Relaxed crystal structures

CaHoV2O6 (P21), relaxed in r2SCAN+U:
{"group": "P2_1", "cell": {"a": 5.274, "b": 5.483, "c": 7.572, "beta": 90.4}, "sites": [["Ca", "2a", 0.7351, 0.05, -0.0002], ["Ho", "2a", 0.7648, 0.9336, 0.4982], ["V", "2a", 0.2539, -0.0032, 0.7499], ["V", "2a", 0.2535, -0.0025, 0.2435], ["O", "2a", 0.8308, 0.4742, 0.9879], ["O", "2a", 0.6488, 0.5297, 0.5075], ["O", "2a", 0.4411, 0.3015, 0.7873], ["O", "2a", 0.0441, 0.7028, 0.6925], ["O", "2a", 0.5525, 0.7989, 0.789], ["O", "2a", 0.9493, 0.2028, 0.6904]]}
